Relaxed structures: P4/nmm SrHCl(001) on P4mm BaTiO3(100)

1 cell of SrHCl(001) on 1 of BaTiO3(100), with [010] along [010]; the film is strained by −1.1% and −2.6% in the plane and +2.3% along its normal. The learned potential PET-MAD placed the film on the substrate, for up to three pairs of terminations. DFT then relaxed up to 6 Å on each side of the interface, with the rest of the substrate held and the rest of the film rigid, and the same atoms of each slab alone.

The interface (5 Ba, 6 Cl, 6 H, 15 O, 6 Sr and 5 Ti atoms), relaxed in r2SCAN+rVV10:
43
Lattice="3.9762 0 0 0 4.0379 0 0 0 53.76" pbc="T T F"
Ba 0.01 0.02 7.222
O 1.981 1.968 7.177
O 3.968 1.98 9.088
Ti 2.004 2.074 9.07
O 1.986 3.969 9.08
Ba 0.004 0.014 11.127
O 1.986 1.972 11.117
O 0 1.974 13.088
Ti 1.988 2.087 13.088
O 1.988 3.953 13.088
Ba 0 0.013 15.076
O 1.988 1.974 15.076
O 0 1.974 17.064
Ti 1.988 2.087 17.064
O 1.988 3.953 17.064
Ba 0 0.013 19.052
O 1.988 1.974 19.052
O 0.044 1.97 21.038
Ti 1.923 2.1 21.027
O 2.003 3.942 21.038
O 2.015 1.964 23.025
Ba 3.953 0.013 23.09
Ti 1.902 2.106 24.924
O 0.083 1.947 25.02
O 2.021 3.903 25.02
Cl 2.102 1.86 27.491
Sr 0.114 3.882 28.366
H 0.11 1.865 29.815
H 2.1 3.886 29.817
Sr 2.099 1.866 31.247
Cl 0.111 3.885 32.307
Cl 2.098 1.866 34.39
Sr 0.111 3.885 35.459
H 0.109 1.867 36.898
H 2.1 3.884 36.901
Sr 2.099 1.866 38.339
Cl 0.111 3.885 39.407
Cl 2.098 1.866 41.491
Sr 0.106 3.886 42.576
H 0.107 1.869 44.004
H 2.096 3.886 44.007
Sr 2.098 1.87 45.436
Cl 0.109 3.891 46.593

The strained slab of P4/nmm SrHCl(001) alone (6 Cl, 6 H and 6 Sr atoms), relaxed in r2SCAN+rVV10:
18
Lattice="3.9762 0 0 0 4.0379 0 0 0 33.6" pbc="T T F"
Cl 2.1 1.874 7.105
Sr 0.112 3.893 8.26
H 0.112 1.872 9.691
H 2.098 3.891 9.694
Sr 2.1 1.872 11.124
Cl 0.111 3.89 12.209
Cl 2.099 1.87 14.293
Sr 0.111 3.89 15.362
H 0.11 1.871 16.8
H 2.1 3.888 16.803
Sr 2.099 1.87 18.241
Cl 0.111 3.89 19.31
Cl 2.099 1.87 21.393
Sr 0.106 3.89 22.479
H 0.108 1.873 23.907
H 2.096 3.89 23.909
Sr 2.098 1.874 25.339
Cl 0.109 3.895 26.495

The interface (5 Ba, 6 Cl, 6 H, 15 O, 6 Sr and 5 Ti atoms), relaxed in r2SCAN+rVV10:
43
Lattice="3.9762 0 0 0 4.0379 0 0 0 53.76" pbc="T T F"
O 0.096 1.929 6.69
O 2.035 3.887 6.712
Ti 1.912 2.096 6.822
Ba 3.957 0.009 8.623
O 2.011 1.966 8.702
O 0.048 1.962 10.69
Ti 1.919 2.101 10.707
O 2.007 3.935 10.692
Ba 0 0.013 12.675
O 1.988 1.974 12.675
O 0 1.974 14.663
Ti 1.988 2.087 14.663
O 1.988 3.953 14.663
Ba 0 0.013 16.651
O 1.988 1.974 16.651
O 0 1.974 18.64
Ti 1.988 2.087 18.64
O 1.988 3.953 18.64
Ba 3.975 0.008 20.603
O 1.988 1.972 20.62
O 0.003 1.983 22.636
O 1.988 3.968 22.64
Ti 1.981 2.064 22.66
Ba 3.972 0.004 24.497
O 1.989 1.967 24.572
Cl 3.95 3.858 27.753
Sr 1.961 1.839 28.788
H 3.949 1.834 30.226
H 1.961 3.855 30.222
Sr 3.948 3.851 31.656
Cl 1.96 1.83 32.718
Cl 3.947 3.849 34.802
Sr 1.96 1.83 35.87
H 3.949 1.829 37.312
H 1.958 3.85 37.309
Sr 3.947 3.849 38.75
Cl 1.96 1.83 39.819
Cl 3.947 3.849 41.902
Sr 1.955 1.831 42.988
H 3.945 1.831 44.418
H 1.956 3.852 44.415
Sr 3.947 3.853 45.848
Cl 1.958 1.836 47.004
